Relaxed point defects in SiB3 (Imma)

Each is one defect in a periodic cell, named by the atoms that it adds and removes. Nearby atoms may have rearranged, and its site needn't be the most stable one. Unless it was free, the lattice is the bulk crystal's, which may come from another functional.

Zn in place of one Si atom (B96Si31Zn), relaxed in HSE06:
128
Lattice="8.3634 0 6.2053 -8.3634 0 6.2053 0 -12.5546 0" pbc="T T T"
Zn 0.01 -10.507 0.026
Si 0 -8.177 0.02
B 0.004 -11.783 1.728
B 0.005 -7.181 1.712
B 0.006 -5.401 1.691
B 0.003 -0.936 1.698
B -1.463 -6.286 2.139
B 1.473 -6.288 2.141
B -1.472 -0.021 2.139
B 1.479 -0.022 2.137
Si -1.93 -3.147 2.708
Si 1.937 -3.148 2.711
B -0.924 -11.143 3.072
B 0.932 -11.142 3.07
B -0.919 -7.677 3.113
B 0.927 -7.676 3.116
B -0.923 -4.86 3.085
B 0.932 -4.86 3.088
Si -4.179 -4.328 3.116
Si 4.195 -4.328 3.116
Si -4.191 -1.939 3.122
Si 4.192 -1.938 3.122
B -0.932 -1.437 3.11
B 0.939 -1.437 3.109
Si -1.911 -9.412 3.481
Si 1.92 -9.413 3.481
B -1.457 -6.245 4.061
B 1.463 -6.247 4.063
B -1.465 -0.016 4.057
B 1.474 -0.018 4.056
B 0.005 -11.672 4.498
B 0.002 -7.135 4.518
B 0.003 -5.334 4.488
B 0.004 -0.908 4.485
B -4.187 -11.676 4.797
B 4.199 -11.676 4.797
B -4.163 -7.126 4.778
B 4.168 -7.125 4.778
B -4.172 -5.332 4.815
B 4.178 -5.332 4.815
B -4.174 -0.923 4.823
B 4.183 -0.923 4.823
B -5.631 -6.247 5.241
B -2.705 -6.239 5.236
B 2.712 -6.238 5.238
B 5.638 -6.248 5.239
B -2.717 -0.007 5.244
B 2.726 -0.005 5.243
B -5.638 -0.02 5.265
B 5.647 -0.022 5.267
Si -2.258 -9.413 5.783
Si 2.266 -9.411 5.785
Si -6.107 -9.356 5.88
Si 6.115 -9.358 5.88
B -5.116 -11.119 6.2
B -3.26 -11.13 6.191
B 3.269 -11.13 6.19
B 5.125 -11.118 6.202
Si 0.008 -10.592 6.223
Si 0 -8.207 6.221
B -5.071 -7.68 6.176
B -3.235 -7.671 6.173
B 3.243 -7.672 6.175
B 5.079 -7.679 6.174
B -5.095 -4.86 6.223
B -3.242 -4.854 6.216
B 3.251 -4.855 6.218
B 5.104 -4.859 6.221
Si 0.009 -4.327 6.19
Si 0 -1.925 6.198
B -5.089 -1.411 6.229
B -3.24 -1.397 6.225
B 3.248 -1.398 6.224
B 5.096 -1.411 6.231
Si -6.08 -3.135 6.616
Si -2.254 -3.128 6.596
Si 2.263 -3.128 6.596
Si 6.088 -3.136 6.617
B -5.633 -12.538 7.165
B -2.712 -12.52 7.171
B 2.719 -12.519 7.17
B 5.64 -12.539 7.166
B -5.627 -6.292 7.167
B -2.701 -6.286 7.16
B 2.711 -6.286 7.162
B 5.637 -6.293 7.165
B -4.179 -11.613 7.6
B 4.186 -11.613 7.6
B -4.158 -7.201 7.583
B 4.169 -7.201 7.583
B -4.163 -5.401 7.619
B 4.175 -5.401 7.619
B -4.167 -0.86 7.628
B 4.172 -0.861 7.628
B 0.005 -7.211 7.93
B 0.006 -5.408 7.891
B 0.004 -0.844 7.907
B 0.004 -11.606 7.952
B -1.456 -6.294 8.346
B 1.466 -6.295 8.349
B -1.461 -12.529 8.362
B 1.469 -12.529 8.361
Si -1.919 -3.146 8.887
Si 1.928 -3.147 8.887
Si -4.153 -10.596 9.302
Si 4.17 -10.596 9.302
Si -4.174 -8.209 9.287
Si 4.177 -8.21 9.287
B -0.919 -7.683 9.34
B 0.927 -7.682 9.342
B -0.922 -4.861 9.285
B 0.932 -4.861 9.286
B -0.93 -1.433 9.282
B 0.938 -1.432 9.28
B -0.92 -11.145 9.383
B 0.929 -11.144 9.381
Si -1.901 -9.406 9.783
Si 1.912 -9.408 9.777
B -1.463 -6.244 10.269
B 1.47 -6.245 10.271
B -1.466 -0.058 10.288
B 1.475 -0.059 10.288
B 0.005 -11.836 10.724
B 0.002 -7.115 10.738
B 0.003 -5.333 10.688
B 0.005 -0.997 10.693
Si 0.009 -4.352 12.397
Si -0.001 -1.994 12.401

Zn in place of one Si atom (B96Si31Zn, charge -1, atomic moments summing to 0.7 μB), loosely relaxed in HSE06:
128
Lattice="8.3634 0 6.2053 -8.3634 0 6.2053 0 -12.5546 0" pbc="T T T"
Zn 0.002 -10.608 0.02
Si -0.004 -8.229 0.015
B -0.002 -11.716 1.739
B 0 -7.197 1.697
B 0.001 -5.409 1.682
B -0.003 -0.907 1.705
B -1.466 -6.295 2.131
B 1.465 -6.297 2.134
B -1.468 -0.008 2.153
B 1.464 -0.009 2.151
Si -1.926 -3.146 2.702
Si 1.924 -3.148 2.701
B -0.923 -11.159 3.11
B 0.921 -11.158 3.108
B -0.924 -7.686 3.108
B 0.92 -7.685 3.11
B -0.928 -4.868 3.078
B 0.926 -4.867 3.08
Si -4.18 -4.329 3.111
Si 4.186 -4.329 3.111
Si -4.194 -1.937 3.119
Si 4.182 -1.937 3.119
B -0.933 -1.433 3.108
B 0.93 -1.432 3.106
Si -1.914 -9.42 3.483
Si 1.912 -9.422 3.486
B -1.461 -6.252 4.056
B 1.457 -6.253 4.058
B -1.468 -0.028 4.073
B 1.466 -0.029 4.071
B 0 -11.693 4.521
B -0.003 -7.142 4.514
B -0.002 -5.341 4.482
B -0.001 -0.935 4.497
B -4.194 -11.68 4.793
B 4.194 -11.68 4.794
B -4.17 -7.129 4.773
B 4.164 -7.129 4.773
B -4.177 -5.335 4.811
B 4.173 -5.336 4.811
B -4.187 -0.926 4.821
B 4.186 -0.926 4.821
B -5.637 -6.252 5.237
B 5.633 -6.253 5.235
B -2.712 -6.244 5.232
B 2.708 -6.243 5.234
B -2.726 -0.016 5.247
B 2.725 -0.015 5.245
B -5.652 -0.017 5.25
B 5.651 -0.019 5.252
Si -2.267 -9.415 5.786
Si 2.265 -9.414 5.783
Si -6.129 -9.362 5.858
Si 6.127 -9.364 5.862
B -5.129 -11.119 6.194
B -3.269 -11.136 6.188
B 3.267 -11.137 6.187
B 5.127 -11.119 6.197
Si 0.003 -10.606 6.221
Si -0.005 -8.221 6.218
B -5.08 -7.69 6.168
B -3.245 -7.674 6.171
B 3.242 -7.676 6.173
B 5.077 -7.689 6.166
B -5.103 -4.863 6.219
B -3.249 -4.859 6.214
B 3.247 -4.86 6.215
B 5.101 -4.863 6.217
Si 0.003 -4.335 6.185
Si -0.005 -1.943 6.194
B -5.11 -1.408 6.226
B -3.258 -1.404 6.223
B 3.255 -1.405 6.221
B 5.106 -1.408 6.227
Si -6.095 -3.137 6.613
Si -2.264 -3.132 6.594
Si 2.262 -3.132 6.594
Si 6.093 -3.139 6.611
B -5.649 -12.534 7.17
B -2.723 -12.529 7.164
B 2.719 -12.528 7.162
B 5.645 -12.535 7.173
B -5.635 -6.298 7.16
B -2.71 -6.292 7.158
B 2.709 -6.291 7.16
B 5.634 -6.299 7.157
B -4.188 -11.617 7.595
B 4.184 -11.617 7.595
B -4.169 -7.206 7.58
B 4.169 -7.206 7.579
B -4.173 -5.407 7.615
B 4.174 -5.407 7.615
B -4.183 -0.862 7.623
B 4.177 -0.863 7.623
B -0.002 -11.619 7.928
B 0 -7.215 7.923
B 0.001 -5.413 7.886
B -0.003 -0.864 7.889
B -1.467 -12.536 8.344
B 1.463 -12.537 8.342
B -1.461 -6.299 8.342
B 1.46 -6.3 8.344
Si -1.923 -3.146 8.894
Si 1.92 -3.147 8.893
B -0.924 -11.157 9.346
B 0.923 -11.156 9.344
Si -4.163 -10.602 9.297
Si 4.169 -10.602 9.297
Si -4.179 -8.217 9.283
Si 4.168 -8.217 9.283
B -0.924 -7.688 9.334
B 0.922 -7.687 9.336
B -0.927 -4.867 9.281
B 0.926 -4.866 9.283
B -0.932 -1.427 9.276
B 0.929 -1.427 9.274
Si -1.906 -9.416 9.763
Si 1.903 -9.418 9.768
B -1.466 -6.251 10.266
B 1.462 -6.252 10.268
B -1.464 -0.046 10.268
B 1.463 -0.047 10.266
B 0 -11.77 10.712
B -0.003 -7.129 10.742
B -0.002 -5.339 10.687
B -0.001 -0.968 10.681
Si 0.004 -4.339 12.392
Si -0.006 -1.956 12.396

Zn in place of one Si atom (B96Si31Zn, charge -2), loosely relaxed in HSE06:
128
Lattice="8.3634 0 6.2053 -8.3634 0 6.2053 0 -12.5546 0" pbc="T T T"
Zn 0 -10.708 0.024
Si -0.002 -8.278 0.017
B 0 -7.207 1.687
B 0 -5.41 1.678
B -0.003 -0.874 1.719
B -0.003 -11.646 1.759
B -1.463 -6.299 2.128
B 1.462 -6.3 2.13
B -1.46 -12.546 2.172
B 1.455 -12.547 2.169
Si -1.921 -3.143 2.704
Si 1.918 -3.144 2.703
B -0.918 -11.17 3.148
B 0.916 -11.169 3.146
B -0.922 -7.69 3.105
B 0.919 -7.689 3.108
B -0.928 -4.87 3.076
B 0.926 -4.87 3.078
Si -4.176 -4.327 3.11
Si 4.183 -4.327 3.11
Si -4.192 -1.934 3.118
Si 4.179 -1.934 3.118
B -0.931 -1.427 3.114
B 0.928 -1.425 3.111
Si -1.915 -9.424 3.486
Si 1.912 -9.425 3.488
B -1.462 -6.255 4.054
B 1.458 -6.257 4.056
B -1.466 -0.036 4.094
B 1.465 -0.037 4.092
B 0 -11.709 4.549
B -0.003 -7.145 4.512
B -0.002 -5.346 4.481
B 0 -0.951 4.512
B -4.196 -11.679 4.793
B 4.197 -11.679 4.793
B -4.17 -7.13 4.772
B 4.165 -7.129 4.772
B -4.177 -5.335 4.812
B 4.173 -5.335 4.811
B -4.196 -0.924 4.822
B 4.195 -0.924 4.822
B -5.637 -6.252 5.236
B 5.634 -6.253 5.234
B -2.713 -6.244 5.233
B 2.709 -6.243 5.235
B -5.661 -0.01 5.239
B 5.66 -0.012 5.241
B -2.732 -0.021 5.253
B 2.731 -0.02 5.251
Si -2.276 -9.413 5.787
Si 2.273 -9.412 5.786
Si -6.16 -9.363 5.857
Si 6.159 -9.364 5.869
B -5.138 -11.115 6.192
B -3.275 -11.137 6.188
B 3.273 -11.139 6.186
B 5.135 -11.115 6.195
Si 0.003 -10.608 6.219
Si -0.006 -8.225 6.218
B -5.084 -7.697 6.164
B -3.249 -7.673 6.173
B 3.246 -7.674 6.175
B 5.082 -7.696 6.162
B -5.105 -4.861 6.218
B -3.25 -4.86 6.216
B 3.248 -4.86 6.218
B 5.103 -4.861 6.216
Si 0.003 -4.343 6.186
Si -0.005 -1.963 6.195
B -5.125 -1.401 6.224
B -3.271 -1.407 6.223
B 3.267 -1.408 6.222
B 5.121 -1.401 6.226
Si -6.107 -3.136 6.608
Si -2.27 -3.132 6.6
Si 2.269 -3.132 6.6
Si 6.104 -3.137 6.609
B -5.66 -12.527 7.179
B -2.731 -12.534 7.159
B 2.727 -12.533 7.157
B 5.656 -12.528 7.181
B -5.638 -6.298 7.156
B -2.714 -6.293 7.161
B 2.713 -6.292 7.163
B 5.637 -6.3 7.154
B -4.194 -11.616 7.593
B 4.189 -11.616 7.593
B -4.177 -7.206 7.58
B 4.176 -7.207 7.58
B -4.177 -5.407 7.615
B 4.178 -5.407 7.614
B -4.194 -0.861 7.621
B 4.188 -0.861 7.621
B -0.002 -11.632 7.902
B 0 -7.216 7.926
B 0.001 -5.415 7.887
B -0.003 -0.878 7.875
B -1.468 -12.543 8.323
B 1.464 -12.545 8.321
B -1.461 -6.3 8.345
B 1.461 -6.302 8.346
Si -1.92 -3.143 8.894
Si 1.918 -3.144 8.894
B -0.923 -11.165 9.307
B 0.922 -11.163 9.305
Si -4.16 -10.6 9.296
Si 4.169 -10.599 9.296
Si -4.184 -8.223 9.283
Si 4.169 -8.223 9.283
B -0.923 -7.69 9.338
B 0.922 -7.689 9.34
B -0.927 -4.868 9.282
B 0.926 -4.867 9.284
B -0.93 -1.42 9.271
B 0.926 -1.419 9.269
Si -1.898 -9.426 9.763
Si 1.897 -9.427 9.767
B -1.459 -0.028 10.249
B 1.457 -0.029 10.247
B -1.463 -6.252 10.269
B 1.46 -6.253 10.27
B 0 -11.699 10.686
B -0.002 -5.339 10.69
B 0 -0.935 10.669
B -0.002 -7.135 10.754
Si 0.003 -4.321 12.391
Si -0.006 -1.915 12.396
